Relaxed structures from a DFT study of Mg on Ga's site at the I2 stacking fault on (0001) in GaN (P63mc)

They can include metastable forms and reference structures, such as a clean host or a free molecule. Learned potentials proposed many of the starting structures, and made any amorphous part.

A guest at one site (Ga119MgN120, charge -1), relaxed in r2SCAN:
240
Lattice="9.551 -5.5143 0 0 11.0286 0 -1.5918 -0.9191 25.9299" pbc="T T T"
N 4.776 -2.757 1.945
N 7.96 -2.757 1.944
N 0.001 0 1.944
N 3.184 0 1.944
N 6.368 0 1.944
N 1.593 2.757 1.944
N 4.776 2.757 1.944
N 7.96 2.757 1.945
N 0.001 5.515 1.945
N 3.184 5.515 1.944
N 6.368 5.514 1.945
N 1.592 8.272 1.944
Ga 6.368 -3.676 2.588
Ga 1.593 -0.919 2.589
Ga 4.776 -0.919 2.589
Ga 7.96 -0.919 2.588
Ga 0.001 1.838 2.589
Ga 3.184 1.838 2.589
Ga 6.368 1.838 2.588
Ga 1.593 4.595 2.589
Ga 4.776 4.595 2.588
Ga 7.96 4.596 2.589
Ga 0.001 7.353 2.588
Ga 3.184 7.353 2.588
N 6.369 -3.676 4.535
N 1.593 -0.919 4.536
N 4.776 -0.919 4.536
N 7.96 -0.919 4.535
N 0.001 1.838 4.536
N 3.184 1.838 4.536
N 6.367 1.838 4.535
N 1.593 4.596 4.536
N 4.776 4.595 4.535
N 7.96 4.595 4.536
N 0.001 7.353 4.535
N 3.184 7.353 4.535
Ga 4.777 -2.758 5.183
Ga 7.96 -2.757 5.185
Ga 0.001 0 5.185
Ga 3.184 0 5.185
Ga 6.369 0 5.183
Ga 1.593 2.757 5.185
Ga 4.776 2.757 5.185
Ga 7.959 2.757 5.183
Ga 0 5.515 5.183
Ga 3.185 5.515 5.183
Ga 6.367 5.515 5.183
Ga 1.593 8.272 5.185
N 4.777 -2.759 7.126
N 7.96 -2.757 7.129
N 0 0 7.128
N 3.185 0 7.128
N 6.371 0.001 7.126
N 1.592 2.758 7.128
N 4.776 2.757 7.129
N 7.959 2.755 7.126
N -0.001 5.517 7.126
N 3.186 5.517 7.126
N 6.365 5.515 7.126
N 1.592 8.272 7.129
Ga 6.369 -3.677 7.78
Ga 1.592 -0.917 7.784
Ga 4.779 -0.92 7.775
Ga 7.961 -0.919 7.78
Ga 0.002 1.838 7.784
Ga 3.183 1.838 7.784
Ga 6.367 1.837 7.78
Ga 1.592 4.599 7.775
Ga 4.775 4.595 7.78
Ga 7.957 4.594 7.775
Ga 0 7.354 7.78
Ga 3.185 7.354 7.78
N 6.371 -3.679 9.725
N 1.592 -0.917 9.723
N 4.787 -0.925 9.71
N 7.964 -0.919 9.725
N 0.002 1.838 9.723
N 3.183 1.838 9.723
N 6.365 1.835 9.725
N 1.592 4.609 9.71
N 4.772 4.595 9.725
N 7.949 4.589 9.71
N -0.001 7.357 9.725
N 3.186 7.357 9.725
Ga 4.78 -2.755 10.373
Ga 7.966 -2.76 10.374
Ga -0.009 -0.005 10.384
Ga 3.194 -0.005 10.384
Ga 6.369 -0.004 10.373
Ga 1.592 2.768 10.384
Ga 4.77 2.754 10.374
Ga 7.956 2.759 10.373
Ga 0.004 5.518 10.373
Ga 3.181 5.518 10.373
Ga 6.367 5.51 10.373
Ga 1.592 8.279 10.374
N 4.788 -2.768 12.322
N 7.961 -2.758 12.323
N -0.067 -0.039 12.294
N 3.252 -0.039 12.294
N 6.384 -0.004 12.322
N 7.948 2.746 12.322
N 1.593 2.836 12.294
N 4.775 2.757 12.323
N -0.004 5.53 12.322
N 3.189 5.53 12.322
N 6.352 5.51 12.322
N 1.593 8.273 12.323
Ga 7.964 -4.609 12.952
Ga 3.195 -1.827 12.952
Ga 6.372 -1.84 12.959
Mg 1.593 0.919 12.967
Ga 4.772 0.905 12.952
Ga 7.96 0.919 12.962
Ga 0.015 3.68 12.952
Ga 3.17 3.68 12.952
Ga 6.364 3.674 12.959
Ga 1.592 6.439 12.959
Ga 4.776 6.434 12.962
Ga -0.01 9.202 12.952
N 7.958 -4.593 14.92
N 3.184 -1.841 14.92
N 6.367 -1.837 14.92
N 4.779 0.921 14.92
N 7.96 0.919 14.922
N -0.002 3.677 14.92
N 3.187 3.678 14.92
N 6.369 3.677 14.92
N 1.593 6.432 14.92
N 4.776 6.434 14.922
N 0.001 9.188 14.92
N 1.593 0.919 15.01
Ga 6.371 -3.677 15.553
Ga 1.593 -0.906 15.561
Ga 4.772 -0.916 15.552
Ga 7.962 -0.921 15.553
Ga 0.012 1.832 15.561
Ga 3.173 1.832 15.561
Ga 6.366 1.838 15.553
Ga 1.593 4.59 15.552
Ga 4.775 4.594 15.553
Ga 7.964 4.598 15.552
Ga 0.001 7.355 15.553
Ga 3.184 7.355 15.553
N 6.366 -3.675 17.514
N 1.593 -0.93 17.53
N 4.776 -0.919 17.514
N 7.958 -0.918 17.514
N -0.009 1.844 17.53
N 3.194 1.844 17.53
N 6.37 1.839 17.514
N 1.593 4.595 17.515
N 4.778 4.597 17.514
N 7.961 4.596 17.514
N 0 7.351 17.514
N 3.185 7.351 17.514
Ga 7.958 -4.594 18.149
Ga 3.185 -1.84 18.149
Ga 6.367 -1.837 18.144
Ga 1.593 0.919 18.133
Ga 4.778 0.92 18.149
Ga 7.96 0.919 18.145
Ga -0.001 3.677 18.149
Ga 3.186 3.677 18.149
Ga 6.369 3.677 18.144
Ga 1.593 6.432 18.144
Ga 4.776 6.434 18.145
Ga 0.001 9.189 18.149
N 7.958 -4.596 20.108
N 3.187 -1.839 20.108
N 6.369 -1.838 20.104
N 1.593 0.919 20.101
N 4.779 0.918 20.108
N 7.96 0.919 20.104
N 0.001 3.679 20.108
N 3.185 3.679 20.108
N 6.368 3.676 20.104
N 1.593 6.434 20.104
N 4.776 6.434 20.104
N -0.001 9.189 20.108
Ga 6.368 -3.676 20.739
Ga 1.593 -0.918 20.734
Ga 4.777 -0.919 20.739
Ga 7.96 -0.918 20.738
Ga 0.002 1.838 20.734
Ga 3.183 1.838 20.734
Ga 6.369 1.838 20.738
Ga 1.593 4.597 20.739
Ga 4.777 4.596 20.739
Ga 7.959 4.595 20.739
Ga 0.001 7.352 20.739
Ga 3.185 7.352 20.739
N 6.368 -3.676 22.695
N 1.593 -0.919 22.693
N 4.777 -0.919 22.695
N 7.959 -0.919 22.695
N 0.001 1.838 22.693
N 3.184 1.838 22.693
N 6.369 1.839 22.695
N 1.593 4.596 22.695
N 4.777 4.596 22.695
N 7.96 4.595 22.695
N 0.001 7.352 22.695
N 3.184 7.352 22.695
Ga 7.96 -4.595 23.33
Ga 3.184 -1.838 23.33
Ga 6.368 -1.838 23.332
Ga 1.593 0.919 23.329
Ga 4.776 0.92 23.33
Ga 7.96 0.919 23.331
Ga 0.001 3.676 23.33
Ga 3.185 3.676 23.33
Ga 6.368 3.676 23.332
Ga 1.593 6.433 23.332
Ga 4.776 6.434 23.331
Ga 0.001 9.191 23.33
N 7.96 -4.595 25.284
N 3.184 -1.838 25.284
N 6.368 -1.838 25.285
N 1.592 0.919 25.283
N 4.776 0.919 25.284
N 7.96 0.919 25.285
N 0.001 3.676 25.284
N 3.184 3.676 25.284
N 6.368 3.676 25.285
N 1.593 6.434 25.285
N 4.776 6.434 25.285
N 0.001 9.191 25.284
Ga 3.184 -3.676 25.924
Ga 6.368 -3.676 25.924
Ga -1.591 -0.919 25.924
Ga 1.593 -0.919 25.924
Ga 4.776 -0.919 25.924
Ga 0.001 1.838 25.924
Ga 3.184 1.838 25.923
Ga 6.368 1.838 25.924
Ga -1.591 4.595 25.924
Ga 1.592 4.595 25.924
Ga 4.776 4.595 25.924
Ga 0.001 7.353 25.924

A guest at one site (Ga119MgN120, charge -1), relaxed in r2SCAN:
240
Lattice="9.551 -5.5143 0 0 11.0286 0 -1.5918 -0.9191 25.9299" pbc="T T T"
Ga 7.96 -2.757 -0.003
Ga 0 0 -0.003
Ga 7.959 2.757 -0.002
Ga 6.368 5.514 -0.002
Ga 1.592 8.272 -0.003
N 4.775 -2.757 1.943
N 7.96 -2.757 1.944
N 0 0 1.944
N 3.183 -0.001 1.944
N 6.367 0 1.943
N 1.591 2.757 1.944
N 4.776 2.757 1.943
N 7.959 2.757 1.944
N 0 5.514 1.943
N 3.184 5.514 1.943
N 6.368 5.514 1.944
N 1.592 8.272 1.944
Ga 6.367 -3.676 2.591
Ga 1.591 -0.919 2.594
Ga 4.776 -0.92 2.592
Ga 7.959 -0.919 2.592
Ga 0 1.837 2.594
Ga 3.184 1.838 2.591
Ga 6.367 1.838 2.592
Ga 1.592 4.595 2.592
Ga 4.775 4.595 2.592
Ga 7.96 4.596 2.594
Ga 0 7.352 2.591
Ga 3.184 7.352 2.592
N 6.366 -3.676 4.534
N 1.591 -0.919 4.538
N 4.777 -0.92 4.535
N 7.96 -0.918 4.535
N 0 1.837 4.538
N 3.185 1.839 4.534
N 6.366 1.838 4.535
N 1.592 4.596 4.535
N 4.775 4.594 4.535
N 7.96 4.596 4.538
N 0 7.351 4.534
N 3.185 7.352 4.535
Ga 4.775 -2.757 5.189
Ga 7.958 -2.757 5.186
Ga 0 0 5.201
Ga 3.185 0.001 5.186
Ga 6.367 0 5.187
Ga 1.593 2.757 5.186
Ga 4.776 2.757 5.189
Ga 7.96 2.756 5.186
Ga 0 5.514 5.189
Ga 3.184 5.514 5.187
Ga 6.366 5.515 5.186
Ga 1.592 8.27 5.186
N 4.774 -2.756 7.133
N 7.953 -2.753 7.123
N 0 0 7.142
N 3.19 0.004 7.123
N 6.367 0 7.13
N 7.959 2.749 7.123
N 1.599 2.761 7.123
N 4.778 2.758 7.133
N 0 5.512 7.133
N 3.184 5.514 7.13
N 6.361 5.518 7.123
N 1.592 8.264 7.123
Ga 6.369 -3.677 7.781
Ga 1.603 -0.925 7.794
Ga 4.775 -0.917 7.783
Ga 7.958 -0.92 7.783
Ga 3.183 1.837 7.781
Ga 6.369 1.837 7.783
Ga 0 1.85 7.794
Ga 1.593 4.594 7.783
Ga 4.776 4.597 7.783
Ga 7.949 4.589 7.794
Ga 0 7.354 7.781
Ga 3.182 7.352 7.783
N 6.368 -3.677 9.728
N 1.668 -0.963 9.7
N 4.793 -0.922 9.73
N 7.953 -0.903 9.73
N 3.183 1.838 9.728
N 6.357 1.825 9.73
N 0 1.925 9.7
N 1.598 4.611 9.73
N 4.759 4.592 9.73
N 7.884 4.552 9.7
N 3.195 7.339 9.73
N 0 7.353 9.728
Ga 4.779 -2.759 10.363
Ga 7.972 -2.753 10.358
Mg 0 0 10.352
Ga 3.181 -0.013 10.358
Ga 6.367 0 10.37
Ga 1.579 2.761 10.358
Ga 4.772 2.755 10.363
Ga 7.949 2.766 10.358
Ga 0 5.518 10.363
Ga 3.184 5.514 10.37
Ga 6.37 5.501 10.358
Ga 1.602 8.28 10.358
N 4.774 -2.756 12.323
N 7.956 -2.756 12.325
N 3.186 0.002 12.325
N 6.367 0 12.329
N 1.595 2.758 12.325
N 4.777 2.758 12.323
N 7.96 2.753 12.325
N 0 5.512 12.323
N 3.184 5.514 12.329
N 6.365 5.517 12.325
N 1.591 8.268 12.325
N 0 0 12.402
Ga 7.973 -4.603 12.963
Ga 3.179 -1.836 12.954
Ga 6.368 -1.841 12.958
Ga 1.578 0.911 12.963
Ga 4.773 0.919 12.958
Ga 7.961 0.921 12.958
Ga 0 3.671 12.954
Ga 3.183 3.674 12.958
Ga 6.372 3.679 12.954
Ga 1.59 6.435 12.958
Ga 4.778 6.434 12.958
Ga 0 9.206 12.963
N 7.95 -4.59 14.936
N 3.182 -1.838 14.919
N 6.364 -1.838 14.921
N 1.601 0.924 14.936
N 4.778 0.921 14.921
N 7.96 0.916 14.921
N 0 3.674 14.919
N 3.186 3.677 14.921
N 6.369 3.677 14.919
N 1.591 6.43 14.921
N 4.773 6.435 14.921
N 0 9.18 14.936
Ga 6.364 -3.675 15.559
Ga 1.589 -0.918 15.554
Ga 4.773 -0.918 15.553
Ga 7.959 -0.922 15.553
Ga 0 1.834 15.554
Ga 3.187 1.84 15.559
Ga 6.37 1.839 15.553
Ga 1.592 4.592 15.553
Ga 4.777 4.597 15.553
Ga 7.962 4.597 15.554
Ga 0 7.349 15.559
Ga 3.181 7.353 15.553
N 6.364 -3.675 17.518
N 1.592 -0.92 17.516
N 4.775 -0.918 17.513
N 7.959 -0.92 17.513
N 0 1.838 17.516
N 3.187 1.84 17.518
N 6.368 1.838 17.513
N 1.592 4.594 17.513
N 4.776 4.596 17.513
N 7.959 4.595 17.516
N 0 7.349 17.518
N 3.182 7.352 17.513
Ga 7.958 -4.595 18.145
Ga 3.183 -1.838 18.146
Ga 6.366 -1.837 18.147
Ga 1.593 0.919 18.145
Ga 4.777 0.919 18.147
Ga 7.959 0.917 18.147
Ga 0 3.675 18.146
Ga 3.185 3.677 18.147
Ga 6.368 3.676 18.146
Ga 1.592 6.432 18.147
Ga 4.774 6.434 18.147
Ga 0 9.189 18.145
N 7.959 -4.595 20.103
N 3.184 -1.839 20.103
N 6.367 -1.838 20.103
N 1.592 0.919 20.103
N 4.776 0.919 20.103
N 7.959 0.918 20.103
N 0 3.676 20.103
N 3.184 3.677 20.103
N 6.367 3.676 20.103
N 1.592 6.433 20.103
N 4.775 6.433 20.103
N 0 9.19 20.103
Ga 6.367 -3.676 20.739
Ga 1.592 -0.919 20.738
Ga 4.775 -0.919 20.74
Ga 7.959 -0.919 20.74
Ga 0 1.838 20.738
Ga 3.184 1.838 20.739
Ga 6.367 1.838 20.74
Ga 1.592 4.595 20.74
Ga 4.776 4.595 20.74
Ga 7.959 4.595 20.738
Ga 0 7.352 20.739
Ga 3.184 7.352 20.74
N 6.367 -3.676 22.692
N 1.592 -0.919 22.692
N 4.775 -0.919 22.693
N 7.959 -0.919 22.693
N 0 1.838 22.692
N 3.184 1.838 22.692
N 6.367 1.838 22.693
N 1.592 4.595 22.693
N 4.776 4.595 22.693
N 7.959 4.595 22.692
N 0 7.352 22.692
N 3.184 7.352 22.693
Ga 7.959 -4.596 23.332
Ga 3.183 -1.838 23.333
Ga 6.367 -1.839 23.333
Ga 1.592 0.919 23.332
Ga 4.776 0.919 23.333
Ga 7.959 0.919 23.333
Ga 0 3.676 23.333
Ga 3.184 3.676 23.333
Ga 6.368 3.676 23.333
Ga 1.592 6.433 23.333
Ga 4.776 6.433 23.333
Ga 0 9.19 23.332
N 7.959 -4.596 25.282
N 3.183 -1.838 25.283
N 6.367 -1.839 25.283
N 1.592 0.919 25.283
N 4.776 0.919 25.283
N 7.959 0.919 25.283
N 0 3.676 25.283
N 3.184 3.676 25.283
N 6.367 3.676 25.283
N 1.592 6.433 25.283
N 4.776 6.433 25.283
N 0 9.19 25.282
Ga 3.184 -3.676 25.926
Ga 1.591 -0.919 25.927
Ga 4.775 -0.919 25.927
Ga 0 1.838 25.927
Ga 3.184 1.838 25.926
Ga -1.592 4.595 25.926
Ga 1.592 4.595 25.927

A guest at one site (Ga119MgN120, charge -1), relaxed in r2SCAN:
240
Lattice="9.551 -5.5143 0 0 11.0286 0 -1.5918 -0.9191 25.9299" pbc="T T T"
N 4.776 -2.757 1.947
N 7.96 -2.757 1.947
N 0.001 0 1.947
N 3.184 0 1.946
N 6.368 0 1.946
N 1.592 2.757 1.946
N 4.776 2.757 1.945
N 7.96 2.757 1.946
N 0 5.514 1.947
N 3.184 5.514 1.946
N 6.368 5.514 1.946
N 1.592 8.271 1.947
Ga 6.368 -3.677 2.586
Ga 1.593 -0.919 2.587
Ga 4.776 -0.919 2.586
Ga 7.96 -0.919 2.587
Ga 0.001 1.838 2.587
Ga 3.184 1.838 2.586
Ga 6.368 1.838 2.586
Ga 1.593 4.595 2.586
Ga 4.776 4.595 2.586
Ga 7.96 4.595 2.586
Ga 0 7.352 2.586
Ga 3.184 7.352 2.587
N 6.368 -3.677 4.536
N 1.592 -0.919 4.537
N 4.776 -0.919 4.537
N 7.96 -0.919 4.537
N 0.001 1.838 4.537
N 3.184 1.838 4.536
N 6.368 1.838 4.536
N 1.593 4.595 4.537
N 4.776 4.595 4.536
N 7.96 4.595 4.537
N 0.001 7.352 4.536
N 3.184 7.352 4.537
Ga 4.776 -2.757 5.181
Ga 7.96 -2.758 5.181
Ga 0 0 5.181
Ga 3.184 0 5.181
Ga 6.368 0 5.181
Ga 1.593 2.757 5.181
Ga 4.776 2.757 5.181
Ga 7.96 2.757 5.181
Ga 0.001 5.514 5.181
Ga 3.184 5.514 5.181
Ga 6.368 5.514 5.181
Ga 1.592 8.271 5.181
N 4.777 -2.757 7.128
N 7.96 -2.758 7.128
N 0 -0.001 7.128
N 3.184 0 7.127
N 6.368 0 7.128
N 1.593 2.757 7.127
N 4.776 2.757 7.127
N 7.96 2.756 7.128
N 0.001 5.515 7.128
N 3.184 5.515 7.128
N 6.367 5.515 7.128
N 1.592 8.272 7.128
Ga 6.368 -3.676 7.778
Ga 1.593 -0.919 7.776
Ga 4.776 -0.919 7.776
Ga 7.961 -0.92 7.775
Ga 0.001 1.838 7.776
Ga 3.184 1.838 7.777
Ga 6.368 1.838 7.776
Ga 1.592 4.595 7.776
Ga 4.776 4.595 7.776
Ga 7.958 4.594 7.775
Ga 0 7.352 7.778
Ga 3.184 7.354 7.775
N 6.368 -3.676 9.724
N 1.592 -0.918 9.72
N 4.776 -0.918 9.72
N 7.964 -0.921 9.719
N 0.001 1.838 9.72
N 3.184 1.838 9.72
N 6.367 1.838 9.72
N 1.593 4.595 9.72
N 4.775 4.595 9.72
N 7.956 4.593 9.719
N 0 7.352 9.724
N 3.184 7.357 9.719
Ga 4.776 -2.755 10.372
Ga 7.962 -2.758 10.372
Ga -0.003 -0.002 10.366
Ga 3.184 0.001 10.374
Ga 6.371 -0.002 10.366
Ga 1.594 2.756 10.374
Ga 4.775 2.756 10.374
Ga 7.957 2.756 10.372
Ga 0.003 5.513 10.372
Ga 3.184 5.518 10.366
Ga 6.366 5.513 10.372
Ga 1.593 8.274 10.372
N 4.777 -2.753 12.318
N 7.963 -2.76 12.318
N -0.011 -0.006 12.302
N 3.184 0.002 12.315
N 6.379 -0.006 12.302
N 1.594 2.756 12.315
N 4.774 2.756 12.315
N 7.956 2.754 12.318
N 0.005 5.513 12.318
N 3.184 5.527 12.302
N 6.363 5.513 12.318
N 1.591 8.276 12.318
Ga 7.959 -4.6 12.967
Ga 3.184 -1.83 12.97
Ga 6.372 -1.837 12.967
Ga 1.583 0.914 12.979
Ga 4.785 0.914 12.979
Ga 7.961 0.914 12.968
Ga 0.007 3.672 12.97
Ga 3.184 3.687 12.979
Ga 6.361 3.672 12.97
Ga 1.596 6.436 12.967
Ga 4.772 6.437 12.967
Ga -0.004 9.192 12.967
N 7.943 -4.6 14.916
N 3.184 -1.835 14.919
N 6.38 -1.85 14.916
N 1.524 0.88 14.889
N 4.844 0.88 14.889
N 7.976 0.914 14.916
N 0.003 3.675 14.919
N 6.365 3.675 14.919
N 3.184 3.755 14.889
N 1.588 6.45 14.916
N 4.78 6.45 14.916
N -0.012 9.179 14.916
Ga 1.58 -0.907 15.548
Ga 4.788 -0.907 15.548
Ga 0.004 1.822 15.548
Ga 6.364 1.822 15.548
Ga 1.608 4.6 15.548
Ga 4.76 4.6 15.548
Ga 6.368 -3.676 15.559
Ga 7.965 -0.922 15.556
Mg 3.184 1.839 15.563
Ga 7.954 4.592 15.556
Ga 0 7.353 15.559
Ga 3.184 7.359 15.556
N 6.368 -3.676 17.516
N 1.59 -0.92 17.514
N 4.779 -0.92 17.514
N 7.961 -0.919 17.514
N -0.002 1.837 17.514
N 6.371 1.837 17.513
N 1.593 4.599 17.514
N 4.776 4.599 17.514
N 7.959 4.595 17.514
N 0 7.353 17.516
N 3.184 7.354 17.514
N 3.184 1.839 17.604
Ga 7.962 -4.594 18.145
Ga 3.184 -1.833 18.141
Ga 6.366 -1.836 18.145
Ga 7.958 0.92 18.146
Ga 0.005 3.674 18.141
Ga 6.364 3.674 18.141
Ga 1.593 6.432 18.146
Ga 4.776 6.432 18.145
Ga 0.002 9.192 18.146
Ga 1.604 0.926 18.152
Ga 4.765 0.926 18.152
Ga 3.185 3.664 18.152
N 7.958 -4.596 20.106
N 3.184 -1.837 20.105
N 6.37 -1.839 20.106
N 1.583 0.914 20.122
N 4.786 0.914 20.122
N 7.962 0.918 20.106
N 0.001 3.676 20.105
N 3.184 3.688 20.122
N 6.367 3.676 20.105
N 1.592 6.436 20.106
N 4.776 6.436 20.106
N -0.001 9.189 20.106
Ga 6.368 -3.676 20.737
Ga 1.591 -0.92 20.74
Ga 4.778 -0.92 20.74
Ga 7.961 -0.92 20.736
Ga -0.001 1.838 20.74
Ga 3.184 1.838 20.724
Ga 6.37 1.838 20.74
Ga 1.592 4.597 20.74
Ga 4.776 4.597 20.74
Ga 7.959 4.595 20.736
Ga 0.001 7.353 20.737
Ga 3.184 7.354 20.736
N 6.368 -3.676 22.697
N 1.592 -0.922 22.7
N 4.776 -0.922 22.7
N 7.959 -0.919 22.696
N -0.002 1.839 22.7
N 3.184 1.838 22.693
N 6.37 1.839 22.7
N 1.59 4.597 22.7
N 4.778 4.597 22.7
N 7.96 4.595 22.696
N 0.001 7.352 22.697
N 3.184 7.352 22.696
Ga 7.959 -4.595 23.331
Ga 3.184 -1.839 23.332
Ga 6.368 -1.838 23.331
Ga 1.594 0.92 23.326
Ga 4.775 0.92 23.326
Ga 7.96 0.919 23.331
Ga 0 3.677 23.332
Ga 3.184 3.675 23.326
Ga 6.369 3.677 23.332
Ga 1.592 6.434 23.331
Ga 4.776 6.434 23.331
Ga 0 9.19 23.331
N 7.959 -4.596 25.287
N 3.184 -1.839 25.288
N 6.369 -1.838 25.287
N 1.592 0.919 25.285
N 4.776 0.919 25.285
N 7.96 0.919 25.287
N 0 3.676 25.288
N 3.184 3.676 25.285
N 6.368 3.676 25.288
N 1.593 6.434 25.287
N 4.776 6.434 25.287
N 0 9.19 25.287
Ga 3.184 -3.676 25.924
Ga 6.368 -3.676 25.924
Ga -1.591 -0.919 25.924
Ga 1.592 -0.919 25.922
Ga 4.776 -0.919 25.922
Ga 0.001 1.838 25.922
Ga 3.184 1.838 25.921
Ga 6.368 1.838 25.922
Ga -1.591 4.595 25.924
Ga 1.593 4.595 25.922
Ga 4.776 4.595 25.922
Ga 0.001 7.352 25.924
